Relaxed point defects in HgS (P3221)

Each is one defect in a periodic cell, named by the atoms that it adds and removes. Nearby atoms may have rearranged, and its site needn't be the most stable one. Unless it was free, the lattice is the bulk crystal's, which may come from another functional.

Si in place of one S atom (Hg27S26Si, charge -2), relaxed in r2SCAN+rVV10:
54
Lattice="6.2414 -3.6035 -9.5335 0 7.207 -9.5335 6.2414 3.6035 9.5335" pbc="T T T"
Hg 5.632 4.67 -15.891
S 5.225 1.792 -14.333
S 3.112 5.401 -14.26
Hg 7.556 3.581 -12.808
Hg 5.601 0.02 -12.703
S 7.297 1.8 -11.168
S 5.309 5.304 -11.232
S 9.37 5.416 -11.153
Hg 3.674 6.119 -9.592
Hg 7.731 6.156 -9.558
Hg 5.698 2.501 -9.501
Hg 7.406 -1.743 -9.218
S 6.175 0.171 -7.978
S 4.152 3.566 -7.97
S 8.341 3.638 -7.998
Si 2.251 7.221 -7.989
S 6.286 7.219 -7.967
S 10.385 7.221 -7.959
Hg 1.258 5.337 -6.713
Hg 3.666 1.035 -6.442
Hg 3.68 8.313 -6.363
Hg 7.703 1.044 -6.348
Hg 5.529 4.637 -6.301
Hg 9.803 4.599 -6.345
Hg 7.745 8.224 -6.341
S 7.277 -1.743 -4.793
S 9.362 1.824 -4.769
S 7.261 5.389 -4.782
S 1.042 1.808 -4.68
S 5.205 1.808 -4.745
S 3.113 5.409 -4.749
Hg 5.337 -0.007 -3.173
Hg 9.571 -0.014 -3.233
Hg 3.207 3.597 -3.211
Hg 7.417 3.591 -3.194
Hg 5.324 7.18 -3.211
Hg 9.556 7.211 -3.138
S 3.111 1.844 -1.604
S 7.263 1.817 -1.579
S 5.24 5.392 -1.598
S 9.355 5.397 -1.577
S 7.254 8.95 -1.564
S 11.456 1.835 -1.549
Hg 5.437 2.522 -0.128
Hg 9.752 2.571 -0.023
Hg 7.675 6.136 -0.001
Hg 5.628 9.706 0.031
Hg 3.658 6.117 0.072
S 8.314 3.592 1.601
S 4.159 3.664 1.582
S 6.182 7.047 1.64
Hg 5.705 4.691 3.157
S 5.285 1.885 4.872
Hg 7.49 3.611 6.447

Si in place of one S atom (Hg27S26Si), loosely relaxed in r2SCAN+rVV10:
54
Lattice="6.2414 -3.6035 -9.5335 0 7.207 -9.5335 6.2414 3.6035 9.5335" pbc="T T T"
S 6.243 3.246 -16.99
Hg 3.455 3.635 -12.67
Hg 7.365 3.582 -12.66
S 7.279 1.753 -11.1
S 5.106 5.407 -11.083
S 9.515 5.532 -10.892
Hg 5.658 2.616 -9.571
Hg 9.75 2.481 -9.537
Hg 3.308 6.069 -9.461
Hg 7.736 6.259 -9.465
Si 1.961 7.541 -8.089
S 4.152 3.593 -7.998
S 8.356 3.683 -7.953
S 6.168 7.242 -7.979
S 6.118 0.159 -7.886
Hg 3.55 1.104 -6.41
Hg 1.439 4.435 -6.406
Hg 5.598 4.667 -6.386
Hg 7.729 8.172 -6.43
Hg 5.484 -1.788 -6.254
Hg 7.654 1.121 -6.303
Hg 3.375 8.275 -6.272
Hg 9.812 4.52 -6.239
S 3.034 5.445 -4.932
S 9.474 8.897 -4.947
S 5.187 1.811 -4.769
S 7.231 5.429 -4.781
S 9.343 1.816 -4.74
S 11.43 5.306 -4.659
S 7.361 -1.652 -4.434
Hg 3.28 3.655 -3.371
Hg 9.59 -0.086 -3.249
Hg 7.372 3.616 -3.207
Hg 5.363 7.234 -3.224
Hg 11.57 3.5 -3.084
Hg 5.241 0.103 -3.029
S 3.14 1.885 -1.823
S 7.359 8.902 -1.786
S 5.127 5.418 -1.673
S 7.234 1.832 -1.595
S 9.354 5.345 -1.637
S 11.432 1.725 -1.445
Hg 5.493 2.594 -0.111
Hg 7.678 6.067 -0.111
Hg 5.482 9.456 -0.127
Hg 1.355 2.22 0.045
Hg 9.736 2.589 -0.01
S 4.063 3.667 1.484
S 6.21 7.074 1.471
S 8.277 3.579 1.588
Hg 5.574 4.54 3.144
S 7.157 5.382 4.748
S 5.168 1.856 4.778
Hg 7.499 3.643 6.373

Si in place of one S atom (Hg27S26Si, charge +2), relaxed in r2SCAN+rVV10:
54
Lattice="6.2414 -3.6035 -9.5335 0 7.207 -9.5335 6.2414 3.6035 9.5335" pbc="T T T"
Hg 5.681 4.465 -15.902
S 7.427 5.209 -14.43
S 5.177 1.825 -14.263
Hg 7.493 3.467 -12.701
Hg 3.366 3.713 -12.608
S 5.461 5.263 -11.218
S 9.462 5.416 -11.157
S 7.326 1.669 -11.105
Hg 9.705 2.532 -9.572
Hg 7.656 6.044 -9.624
Hg 11.587 6.062 -9.617
Hg 5.674 2.479 -9.54
Hg 3.818 5.919 -8.971
Hg 7.212 -1.535 -8.93
S 8.328 3.646 -7.966
S 6.304 7.199 -7.971
S 4.289 3.675 -7.916
S 10.315 7.243 -7.9
S 6.042 0.243 -7.797
Hg 7.825 8.176 -6.359
Hg 3.56 0.96 -6.267
Hg 1.424 4.577 -6.336
Hg 9.795 4.656 -6.334
Hg 7.6 1.185 -6.237
Hg 5.75 4.548 -6.203
S 9.38 1.826 -4.762
S 3.085 5.324 -4.778
S 3.122 -1.745 -4.709
S 5.171 1.81 -4.688
S 7.348 5.414 -4.664
S 5.463 8.835 -4.682
Hg 3.204 3.479 -3.178
Hg 5.25 6.998 -3.19
Hg 5.44 -0.048 -3.139
Hg 9.553 0.142 -3.062
Hg 7.487 3.637 -3.069
Hg 11.595 3.636 -3.125
S 3.54 1.52 -1.708
S 5.097 5.26 -1.558
S 7.369 1.809 -1.541
S 11.355 1.84 -1.54
S 9.407 5.497 -1.515
S 7.437 9.586 -1.437
Si 2.316 0.359 -0.415
Hg 9.69 2.633 0.016
Hg 7.75 6.253 0.007
Hg 5.702 2.313 0.159
S 6.208 7.364 1.453
S 4.086 3.49 1.581
S 8.266 3.697 1.634
Hg 5.543 4.803 3.037
Hg 3.366 1.931 3.467
S 7.139 5.561 4.683
Hg 7.168 3.463 5.875

Si in place of one S atom (Hg27S26Si, charge -1, atomic moments summing to 0.6 μB), loosely relaxed in r2SCAN+rVV10:
54
Lattice="6.2414 -3.6035 -9.5335 0 7.207 -9.5335 6.2414 3.6035 9.5335" pbc="T T T"
Hg 5.626 4.644 -15.883
Hg 7.437 3.603 -12.729
S 7.313 1.771 -11.165
S 5.263 5.317 -11.167
S 9.359 5.414 -11.156
Hg 7.73 6.18 -9.575
Hg 5.72 2.474 -9.514
Hg 3.61 6.009 -9.498
S 6.199 0.116 -7.958
S 8.359 3.636 -8.006
Si 2.176 7.208 -7.986
S 6.287 7.214 -7.974
S 10.401 7.211 -7.968
S 4.219 3.52 -7.945
Hg 1.514 4.85 -6.492
Hg 3.63 0.997 -6.362
Hg 7.721 1.015 -6.357
Hg 5.662 4.587 -6.35
Hg 9.819 4.597 -6.354
Hg 7.741 8.213 -6.351
Hg 3.633 8.252 -6.371
S 9.341 1.81 -4.765
S 1.014 1.851 -4.76
S 3.154 5.416 -4.768
S 7.288 5.387 -4.772
S 11.455 5.382 -4.784
S 7.225 -1.771 -4.744
S 5.174 1.798 -4.694
S 9.345 9.004 -4.749
Hg 9.515 -0.021 -3.231
Hg 3.205 3.587 -3.196
Hg 7.424 3.59 -3.188
Hg 11.68 3.609 -3.171
Hg 5.362 7.239 -3.215
Hg 9.537 7.214 -3.165
Hg 5.277 0.003 -3.102
S 3.107 1.824 -1.585
S 7.285 1.823 -1.573
S 11.446 1.826 -1.56
S 5.218 5.429 -1.641
S 9.379 5.4 -1.602
S 7.242 8.997 -1.648
Hg 5.565 2.573 -0.064
Hg 9.773 2.576 -0.008
Hg 3.588 6.147 -0.029
Hg 7.753 6.181 -0.029
Hg 5.612 9.74 -0.044
Hg 1.234 1.938 0.241
S 4.162 3.69 1.535
S 6.27 7.215 1.538
S 8.33 3.615 1.598
Hg 5.674 4.652 3.145
S 5.253 1.887 4.809
Hg 7.461 3.641 6.354

Si in place of one S atom (Hg27S26Si, charge +1, atomic moments summing to 0.7 μB), loosely relaxed in r2SCAN+rVV10:
54
Lattice="6.2414 -3.6035 -9.5335 0 7.207 -9.5335 6.2414 3.6035 9.5335" pbc="T T T"
Hg 5.635 4.512 -15.809
S 7.432 5.246 -14.412
S 5.182 1.804 -14.259
Hg 7.416 3.553 -12.671
Hg 3.373 3.762 -12.563
S 5.45 5.319 -11.168
S 7.323 1.725 -11.102
S 9.466 5.395 -11.101
Hg 11.599 6.047 -9.562
Hg 7.722 6.09 -9.553
Hg 5.699 2.548 -9.515
Hg 7.203 -1.521 -8.93
Hg 3.802 6.019 -8.876
S 8.348 3.632 -7.961
S 6.327 7.245 -7.961
S 4.294 3.727 -7.898
S 10.325 7.281 -7.874
S 6.052 0.263 -7.803
Hg 3.394 8.135 -6.504
Hg 1.422 4.596 -6.305
Hg 9.802 4.621 -6.318
Hg 7.782 8.204 -6.301
Hg 3.569 0.99 -6.249
Hg 7.664 1.088 -6.248
Hg 5.768 4.565 -6.181
S 3.122 -1.731 -4.692
S 5.197 1.834 -4.689
S 9.367 1.791 -4.737
S 3.087 5.323 -4.744
S 7.381 5.432 -4.66
S 5.286 8.981 -4.668
Hg 5.5 -0.043 -3.16
Hg 9.575 -0.01 -3.171
Hg 3.163 3.49 -3.155
Hg 5.267 7.12 -3.198
Hg 7.516 3.641 -3.075
Hg 11.573 3.619 -3.122
S 3.514 1.493 -1.768
S 11.352 1.822 -1.554
S 5.157 5.346 -1.602
S 7.368 1.832 -1.524
S 9.428 5.524 -1.499
S 7.437 9.597 -1.438
Si 2.293 0.388 -0.445
Hg 9.719 2.614 0.034
Hg 3.506 6.071 -0.002
Hg 7.758 6.272 0.018
Hg 5.701 2.528 0.067
S 4.06 3.53 1.508
S 6.229 7.415 1.451
S 8.302 3.718 1.633
Hg 5.491 4.701 3.045
S 7.109 5.536 4.628
Hg 7.07 3.453 5.869

Cu in place of one Hg atom (CuHg26S27, charge -1), relaxed in r2SCAN+rVV10:
54
Lattice="6.2414 -3.6035 -9.5335 0 7.207 -9.5335 6.2414 3.6035 9.5335" pbc="T T T"
Hg 5.692 4.566 -15.794
S 5.19 1.853 -14.292
S 7.272 5.277 -14.139
Hg 5.463 0.127 -12.637
Cu 7.664 3.988 -12.349
S 7.314 2.044 -11.274
S 9.214 5.351 -11.199
S 5.182 5.399 -11.117
Hg 7.741 -0.95 -9.574
Hg 9.709 2.53 -9.586
Hg 5.729 2.605 -9.589
Hg 3.585 6.224 -9.535
Hg 7.732 6.159 -9.484
Hg 11.872 6.205 -9.527
S 6.272 0.028 -7.973
S 4.197 3.566 -7.993
S 2.073 7.233 -7.977
S 10.42 7.259 -7.956
S 8.342 3.635 -7.944
S 6.244 7.232 -7.942
Hg 3.596 0.996 -6.363
Hg 7.74 0.938 -6.303
Hg 1.493 4.607 -6.34
Hg 5.615 4.584 -6.331
Hg 9.838 4.586 -6.32
Hg 3.44 8.241 -6.26
Hg 7.711 8.21 -6.318
S 5.199 1.777 -4.76
S 3.134 5.396 -4.793
S 7.245 5.396 -4.752
S 9.353 1.81 -4.748
S 5.147 9.003 -4.735
S 9.311 9.014 -4.728
Hg 5.418 -0.067 -3.229
Hg 9.498 0.019 -3.155
Hg 3.237 3.633 -3.188
Hg 7.418 3.612 -3.159
Hg 5.298 7.209 -3.154
Hg 9.528 7.208 -3.157
S 3.1 1.833 -1.611
S 7.27 1.803 -1.584
S 11.442 1.849 -1.612
S 5.184 5.409 -1.579
S 9.327 5.397 -1.591
S 7.231 9.021 -1.583
Hg 5.65 2.557 0.009
Hg 9.838 2.579 0.008
Hg 7.721 6.179 0.003
S 4.176 3.607 1.574
S 8.344 3.605 1.574
S 6.251 7.219 1.581
Hg 5.643 4.61 3.186
S 7.257 5.397 4.775
Hg 7.403 3.604 6.361

Cu in place of one Hg atom (CuHg26S27, charge +1), relaxed in r2SCAN+rVV10:
54
Lattice="6.2414 -3.6035 -9.5335 0 7.207 -9.5335 6.2414 3.6035 9.5335" pbc="T T T"
Hg 5.61 4.606 -15.866
Hg 3.516 3.694 -12.597
Cu 7.754 4.345 -12.612
S 7.607 2.164 -12.125
S 9.247 5.407 -11.248
S 5.226 5.313 -11.039
Hg 3.564 6.119 -9.466
Hg 7.713 6.134 -9.536
Hg 4.963 2.074 -9.034
S 6.324 0.186 -8.157
S 8.282 3.582 -8.11
S 10.407 7.266 -8.046
S 2.06 7.138 -7.853
S 6.271 7.203 -7.939
S 3.971 3.879 -7.641
Hg 9.77 4.623 -6.501
Hg 7.841 1.04 -6.445
Hg 5.731 4.662 -6.268
Hg 1.317 4.781 -6.279
Hg 3.526 8.207 -6.285
Hg 7.729 8.179 -6.301
Hg 3.422 0.939 -6.219
S 11.316 5.476 -4.86
S 7.209 -1.645 -4.837
S 1.065 1.775 -4.757
S 9.39 1.858 -4.791
S 5.192 1.727 -4.75
S 7.374 5.384 -4.707
S 5.182 8.976 -4.726
S 9.331 9.012 -4.727
S 2.634 5.372 -4.187
Hg 3.645 3.295 -3.328
Hg 11.596 3.684 -3.273
Hg 5.512 -0.158 -3.196
Hg 9.569 0.043 -3.227
Hg 7.467 3.509 -3.214
Hg 5.359 7.186 -3.149
S 11.482 1.9 -1.661
S 7.29 1.764 -1.58
S 5.269 5.351 -1.597
S 7.286 8.982 -1.567
S 3.172 1.669 -1.533
S 9.508 5.458 -1.461
Hg 1.467 2.72 -0.279
Hg 3.618 6.163 -0.062
Hg 5.622 2.47 0.025
Hg 9.771 2.458 -0.035
Hg 7.669 6.112 0.016
Hg 5.703 9.798 0.012
S 8.32 3.589 1.544
S 4.171 3.563 1.606
S 6.19 7.181 1.58
Hg 5.683 4.61 3.161
Hg 7.448 3.569 6.369

Cu in place of one Hg atom (CuHg26S27, charge +3), relaxed in r2SCAN+rVV10:
54
Lattice="6.2414 -3.6035 -9.5335 0 7.207 -9.5335 6.2414 3.6035 9.5335" pbc="T T T"
Hg 5.581 4.452 -16.009
S 3.2 5.316 -14.279
S 7.127 5.27 -14.317
S 7.116 3.877 -12.899
Hg 3.551 3.622 -12.583
S 9.532 5.208 -11.126
S 5.288 5.386 -11.049
Hg 7.703 5.889 -9.606
Hg 3.665 6.193 -9.457
Hg 5.106 2.032 -8.836
S 10.348 7.087 -8.095
S 6.318 0.029 -8.014
S 6.368 7.124 -7.966
S 2.081 7.238 -7.952
S 8.177 3.54 -7.887
S 4.051 3.936 -7.715
Hg 9.733 4.567 -6.37
Hg 7.858 8.132 -6.38
Hg 3.651 8.167 -6.406
Hg 7.747 1.082 -6.341
Hg 1.302 4.836 -6.349
Hg 3.488 0.863 -6.178
Hg 5.669 4.789 -6.173
S 11.358 5.335 -4.802
S 5.18 1.761 -4.719
S 9.306 1.714 -4.642
S 2.986 5.423 -4.598
S 7.32 5.433 -4.528
Hg 3.264 3.431 -3.251
Hg 11.469 3.472 -3.298
Hg 9.566 -0.202 -3.221
Hg 6.044 7.36 -3.196
Hg 5.371 0.025 -3.063
Hg 7.396 3.548 -3.066
Cu 2.954 6.871 -2.871
S 4.644 5.652 -1.851
S 3.12 1.701 -1.607
S 11.483 1.789 -1.597
S 7.379 8.975 -1.631
S 7.301 1.76 -1.505
S 9.608 5.446 -1.382
Hg 1.439 2.509 -0.13
Hg 5.652 9.623 -0.066
Hg 9.772 2.419 -0.004
Hg 5.692 2.567 0.052
Hg 7.882 6.202 0.117
Hg 3.668 6.064 0.325
S 4.175 3.649 1.538
S 6.22 7.202 1.492
S 8.361 3.547 1.604
Hg 5.681 4.522 3.212
S 5.191 1.857 4.687
S 7.29 5.397 4.753
Hg 7.514 3.602 6.333

Cu in place of one Hg atom (CuHg26S27, atomic moments summing to 0.8 μB), relaxed in r2SCAN+rVV10:
54
Lattice="6.2414 -3.6035 -9.5335 0 7.207 -9.5335 6.2414 3.6035 9.5335" pbc="T T T"
Hg 5.703 4.506 -15.872
S 7.291 5.196 -14.224
Cu 7.854 3.566 -12.746
S 9.095 5.174 -11.336
S 7.315 1.981 -11.19
S 5.178 5.416 -11.162
Hg 7.709 -0.975 -9.559
Hg 5.707 2.686 -9.567
Hg 7.673 6.074 -9.602
Hg 3.593 6.21 -9.568
S 6.237 0.015 -7.96
S 2.125 7.222 -7.99
S 6.304 7.201 -7.981
S 10.41 7.185 -7.982
S 4.178 3.642 -7.943
S 8.352 3.613 -7.939
Hg 3.571 1.022 -6.352
Hg 3.59 8.233 -6.366
Hg 7.78 8.196 -6.378
Hg 7.724 0.951 -6.332
Hg 5.657 4.617 -6.34
Hg 9.83 4.583 -6.327
Hg 1.42 4.72 -6.296
S 5.215 9.003 -4.769
S 9.358 9.004 -4.768
S 9.331 1.749 -4.738
S 5.16 1.827 -4.745
S 7.237 5.399 -4.727
S 11.406 5.394 -4.719
S 2.865 5.624 -4.57
Hg 9.427 -0.118 -3.239
Hg 5.338 0.006 -3.204
Hg 7.426 3.596 -3.155
Hg 5.396 7.216 -3.172
Hg 9.517 7.213 -3.177
Hg 11.572 3.598 -3.146
Hg 3.214 3.707 -3.131
S 7.282 1.793 -1.581
S 11.407 1.786 -1.592
S 3.094 1.857 -1.607
S 5.219 5.421 -1.581
S 9.364 5.432 -1.574
S 7.25 9.037 -1.615
Hg 5.67 2.576 0.002
Hg 9.809 2.58 0.001
Hg 3.549 6.149 -0.012
Hg 7.776 6.212 0.031
Hg 5.671 9.794 -0.002
S 4.191 3.615 1.568
S 8.339 3.625 1.572
S 6.285 7.244 1.585
Hg 5.666 4.626 3.171
S 7.263 5.432 4.768
Hg 7.41 3.63 6.337

Cu in place of one Hg atom (CuHg26S27, charge +2, atomic moments summing to 0.8 μB), relaxed in r2SCAN+rVV10:
54
Lattice="6.2414 -3.6035 -9.5335 0 7.207 -9.5335 6.2414 3.6035 9.5335" pbc="T T T"
Hg 5.542 4.562 -15.874
S 3.128 5.38 -14.255
Cu 8.048 4.755 -12.771
Hg 3.494 3.653 -12.606
S 7.742 2.554 -12.467
S 5.257 5.334 -11.055
S 9.335 5.406 -11.093
Hg 3.594 6.13 -9.481
Hg 7.64 6.062 -9.478
Hg 4.984 2.065 -9.015
S 6.274 0.134 -8.148
S 8.247 3.536 -8.091
S 10.395 7.186 -8.038
S 2.062 7.161 -7.903
S 6.247 7.208 -7.889
S 4.002 3.891 -7.669
Hg 9.741 4.57 -6.482
Hg 7.769 0.964 -6.384
Hg 1.298 4.736 -6.39
Hg 3.527 8.208 -6.312
Hg 7.745 8.168 -6.281
Hg 3.406 0.979 -6.175
Hg 5.733 4.662 -6.245
S 7.15 -1.527 -4.985
S 11.326 5.383 -4.853
S 9.336 1.816 -4.761
S 5.143 1.796 -4.691
S 7.367 5.375 -4.667
S 5.135 8.986 -4.703
S 2.693 5.403 -4.402
Hg 11.452 3.522 -3.347
Hg 7.476 3.49 -3.182
Hg 5.394 7.176 -3.153
Hg 5.418 -0.072 -3.138
Hg 9.689 0.053 -3.133
Hg 3.704 3.453 -3.12
S 11.414 1.808 -1.657
S 3.104 1.65 -1.552
S 5.185 5.306 -1.639
S 7.287 8.962 -1.603
S 7.299 1.742 -1.545
S 9.536 5.432 -1.464
Hg 1.49 2.638 -0.158
Hg 9.743 2.42 0.001
Hg 3.598 6.134 -0.037
Hg 7.743 6.104 0.026
Hg 5.744 9.754 0.034
Hg 5.671 2.463 0.078
S 6.164 7.13 1.497
S 4.162 3.552 1.596
S 8.336 3.588 1.585
Hg 5.673 4.565 3.168
S 7.27 5.389 4.772
Hg 7.451 3.592 6.376

Sb in place of one S atom (Hg27S26Sb, charge -1), loosely relaxed in r2SCAN+rVV10:
54
Lattice="6.2414 -3.6035 -9.5335 0 7.207 -9.5335 6.2414 3.6035 9.5335" pbc="T T T"
Hg 5.571 4.688 -15.846
S 3.115 5.411 -14.277
Hg 7.473 3.601 -12.771
S 7.308 1.796 -11.17
S 5.327 5.312 -11.22
S 9.375 5.428 -11.132
Hg 3.661 6.06 -9.62
Hg 11.78 6.102 -9.556
Hg 5.702 2.484 -9.508
Hg 7.717 6.162 -9.545
S 6.204 0.126 -7.973
S 4.187 3.568 -7.969
S 8.342 3.63 -7.995
Sb 1.943 7.17 -7.972
S 6.256 7.224 -7.961
S 10.351 7.236 -7.953
Hg 3.612 1.046 -6.393
Hg 9.8 4.627 -6.357
Hg 1.434 4.767 -6.407
Hg 7.703 1.064 -6.346
Hg 5.612 4.629 -6.342
Hg 7.734 8.232 -6.347
Hg 3.644 8.326 -6.313
S 7.255 -1.736 -4.755
S 9.358 1.825 -4.767
S 7.276 5.4 -4.773
S 11.442 5.406 -4.775
S 1.036 1.822 -4.725
S 5.205 1.809 -4.749
S 3.146 5.405 -4.74
Hg 5.398 -0.017 -3.191
Hg 9.573 0.001 -3.214
Hg 3.298 3.598 -3.195
Hg 7.444 3.597 -3.188
Hg 11.688 3.614 -3.175
Hg 5.392 7.224 -3.175
Hg 9.555 7.214 -3.16
S 3.139 1.818 -1.623
S 7.276 1.809 -1.585
S 11.441 1.82 -1.576
S 5.226 5.4 -1.608
S 9.365 5.407 -1.589
S 7.212 8.966 -1.609
Hg 5.563 2.537 -0.048
Hg 9.783 2.551 0.003
Hg 3.594 6.114 0.014
Hg 7.695 6.133 -0.016
Hg 1.391 2.305 0.094
S 8.325 3.609 1.588
S 4.167 3.653 1.564
S 6.199 7.11 1.588
Hg 5.685 4.688 3.144
S 5.286 1.891 4.858
Hg 7.438 3.615 6.395

Sb in place of one S atom (Hg27S26Sb, charge +1), relaxed in r2SCAN+rVV10:
54
Lattice="6.2414 -3.6035 -9.5335 0 7.207 -9.5335 6.2414 3.6035 9.5335" pbc="T T T"
Hg 5.599 4.644 -15.909
Hg 7.509 3.641 -12.828
S 7.344 1.819 -11.188
S 9.34 5.375 -11.168
S 5.338 5.158 -11.13
Hg 7.399 -0.644 -9.783
Hg 9.706 2.502 -9.627
Hg 11.775 6.126 -9.609
Hg 5.726 2.476 -9.528
Hg 7.738 6.137 -9.543
Hg 3.72 5.535 -9.283
Sb 2.109 7.456 -8.516
S 8.356 3.638 -7.979
S 10.367 7.226 -7.986
S 6.129 0.137 -7.857
S 6.273 7.152 -7.932
S 4.305 3.408 -7.803
Hg 7.757 1.03 -6.359
Hg 1.444 4.587 -6.373
Hg 5.815 4.64 -6.378
Hg 9.84 4.644 -6.392
Hg 7.73 8.194 -6.325
Hg 3.446 0.943 -6.176
S 3.005 5.652 -4.947
S 7.182 -1.701 -4.8
S 11.428 5.426 -4.772
S 9.313 1.818 -4.723
S 7.327 5.401 -4.677
S 9.342 9.003 -4.735
S 1.06 1.865 -4.639
S 4.997 1.754 -4.474
Hg 3.961 3.825 -3.537
Hg 9.502 -0.067 -3.248
Hg 11.516 3.608 -3.228
Hg 5.409 7.264 -3.234
Hg 7.524 3.572 -3.117
Hg 9.575 7.217 -3.138
Hg 5.278 -0.073 -2.909
S 5.097 5.35 -1.729
S 7.144 8.896 -1.675
S 11.391 1.866 -1.576
S 7.232 1.784 -1.519
S 9.401 5.407 -1.537
S 2.943 1.518 -1.013
Hg 9.742 2.543 0.048
Hg 7.79 6.167 0.045
Hg 5.637 2.636 0.055
S 6.24 7.202 1.533
S 8.289 3.603 1.638
S 4.217 3.83 1.57
Hg 3.629 1.221 3
Hg 5.702 4.722 3.241
S 5.199 1.897 4.761
Hg 7.371 3.561 6.366

Sb in place of one S atom (Hg27S26Sb, charge +3), loosely relaxed in r2SCAN+rVV10:
54
Lattice="6.2414 -3.6035 -9.5335 0 7.207 -9.5335 6.2414 3.6035 9.5335" pbc="T T T"
Hg 4.854 4.399 -15.477
S 7.013 4.978 -14.392
Hg 7.916 3.487 -12.542
S 5.486 5.446 -11.344
S 7.102 1.615 -11.07
S 9.274 5.293 -11.144
Hg 3.436 5.514 -10.014
Hg 5.517 2.657 -9.642
Hg 7.568 6.206 -9.649
Hg 11.97 6.229 -9.169
S 4.094 3.817 -8.084
S 8.203 3.358 -7.977
S 10.101 7.113 -8
S 6.137 7.26 -7.999
S 6.722 -0.744 -7.804
Sb 1.645 7.97 -7.099
Hg 7.842 1.056 -6.5
Hg 5.664 4.831 -6.523
Hg 3.656 0.955 -6.394
Hg 9.677 4.46 -6.416
Hg 7.581 8.318 -6.383
Hg 1.424 4.599 -6.199
S 5.358 1.82 -4.984
S 11.311 5.306 -4.863
S 7.278 5.379 -4.815
S 9.416 1.694 -4.732
S 1.154 1.926 -4.728
S 3.136 5.514 -4.747
S 9.133 9.029 -4.627
Hg 5.452 0.141 -3.265
Hg 7.484 3.54 -3.28
Hg 11.485 3.534 -3.26
Hg 3.489 3.631 -3.276
Hg 9.484 -0.137 -3.214
Hg 9.262 7.092 -3.21
Hg 5.436 7.218 -3.175
Hg 1.305 0.206 -3.042
S 3.357 1.831 -1.681
S 7.357 1.796 -1.621
S 11.465 1.787 -1.589
S 5.225 5.443 -1.602
S 9.294 5.361 -1.583
S 7.384 9.29 -1.304
Hg 1.354 2.707 -0.591
Hg 5.75 2.634 -0.058
Hg 9.816 2.494 0.015
Hg 3.546 6.114 -0.033
Hg 7.669 6.116 0.022
S 4.362 3.765 1.539
S 8.378 3.592 1.592
S 6.273 7.272 1.593
Hg 4.003 1.631 3.221
Hg 5.795 4.782 3.186
S 5.559 2.001 5.076

Sb in place of one S atom (Hg27S26Sb, atomic moments summing to 0.6 μB), relaxed in r2SCAN+rVV10:
54
Lattice="6.2414 -3.6035 -9.5335 0 7.207 -9.5335 6.2414 3.6035 9.5335" pbc="T T T"
Hg 5.547 4.642 -15.819
Hg 7.457 3.616 -12.746
S 7.302 1.793 -11.167
S 5.32 5.303 -11.198
S 9.361 5.421 -11.131
Hg 7.663 -1.061 -9.572
Hg 3.664 5.974 -9.558
Hg 11.755 6.144 -9.6
Hg 5.689 2.505 -9.535
Hg 7.718 6.169 -9.54
S 6.24 0.051 -7.968
S 4.214 3.551 -7.953
S 8.34 3.618 -7.991
Sb 1.933 7.189 -7.991
S 6.25 7.22 -7.957
S 10.339 7.235 -7.96
Hg 7.738 1.02 -6.356
Hg 5.676 4.61 -6.359
Hg 9.804 4.62 -6.364
Hg 7.734 8.222 -6.351
Hg 3.647 8.378 -6.354
Hg 3.581 1.02 -6.333
Hg 1.467 4.622 -6.318
S 9.355 1.81 -4.766
S 3.139 5.411 -4.76
S 7.288 5.401 -4.76
S 11.45 5.392 -4.787
S 7.235 -1.749 -4.749
S 1.027 1.826 -4.736
S 5.177 1.804 -4.714
S 9.351 9.012 -4.749
Hg 5.394 -0.033 -3.174
Hg 9.549 -0.018 -3.22
Hg 3.287 3.6 -3.175
Hg 7.444 3.594 -3.183
Hg 11.634 3.607 -3.182
Hg 5.391 7.227 -3.183
Hg 9.536 7.217 -3.163
S 3.115 1.793 -1.588
S 7.288 1.806 -1.583
S 11.44 1.827 -1.57
S 5.203 5.405 -1.618
S 9.373 5.409 -1.593
S 7.204 8.979 -1.621
Hg 5.641 2.563 -0.009
Hg 9.778 2.555 0.009
Hg 3.584 6.152 -0.012
Hg 7.736 6.162 -0.01
S 4.187 3.671 1.548
S 8.329 3.631 1.592
S 6.255 7.201 1.565
Hg 5.672 4.683 3.155
S 5.274 1.89 4.848
Hg 7.411 3.588 6.348

Sb in place of one S atom (Hg27S26Sb, charge +2, atomic moments summing to 0.6 μB), relaxed in r2SCAN+rVV10:
54
Lattice="6.2414 -3.6035 -9.5335 0 7.207 -9.5335 6.2414 3.6035 9.5335" pbc="T T T"
Hg 5.605 4.655 -15.896
Hg 7.535 3.607 -12.809
S 5.427 5.181 -11.224
S 7.343 1.802 -11.14
S 9.39 5.393 -11.112
Hg 7.31 -0.684 -9.748
Hg 9.664 2.463 -9.63
Hg 11.826 6.151 -9.612
Hg 5.698 2.448 -9.495
Hg 7.718 6.12 -9.524
Hg 3.755 5.444 -9.448
Sb 2.255 7.412 -8.536
S 8.338 3.633 -7.97
S 10.406 7.25 -8.008
S 6.218 7.15 -7.932
S 6.092 0.156 -7.819
S 4.26 3.454 -7.814
Hg 1.403 4.573 -6.36
Hg 9.831 4.645 -6.396
Hg 5.803 4.696 -6.409
Hg 7.743 1.059 -6.342
Hg 7.701 8.208 -6.339
Hg 3.398 0.969 -6.184
S 2.978 5.691 -4.976
S 7.267 -1.741 -4.834
S 11.43 5.431 -4.785
S 9.366 8.988 -4.77
S 9.32 1.81 -4.706
S 1.037 1.852 -4.684
S 7.319 5.412 -4.677
S 4.995 1.788 -4.528
Hg 4.045 3.899 -3.607
Hg 9.524 -0.054 -3.205
Hg 11.509 3.603 -3.25
Hg 9.584 7.18 -3.192
Hg 5.45 7.254 -3.193
Hg 7.529 3.573 -3.125
Hg 5.315 -0.021 -2.96
S 5.093 5.331 -1.715
S 7.204 8.916 -1.666
S 11.388 1.873 -1.584
S 7.225 1.782 -1.525
S 9.412 5.413 -1.547
S 2.877 1.508 -0.995
Hg 9.724 2.544 0.033
Hg 7.797 6.155 0.047
Hg 5.657 2.64 0.063
S 6.221 7.196 1.511
S 8.264 3.602 1.617
S 4.173 3.766 1.572
Hg 3.532 1.336 3.119
Hg 5.66 4.728 3.208
S 5.245 1.892 4.798
Hg 7.356 3.53 6.297
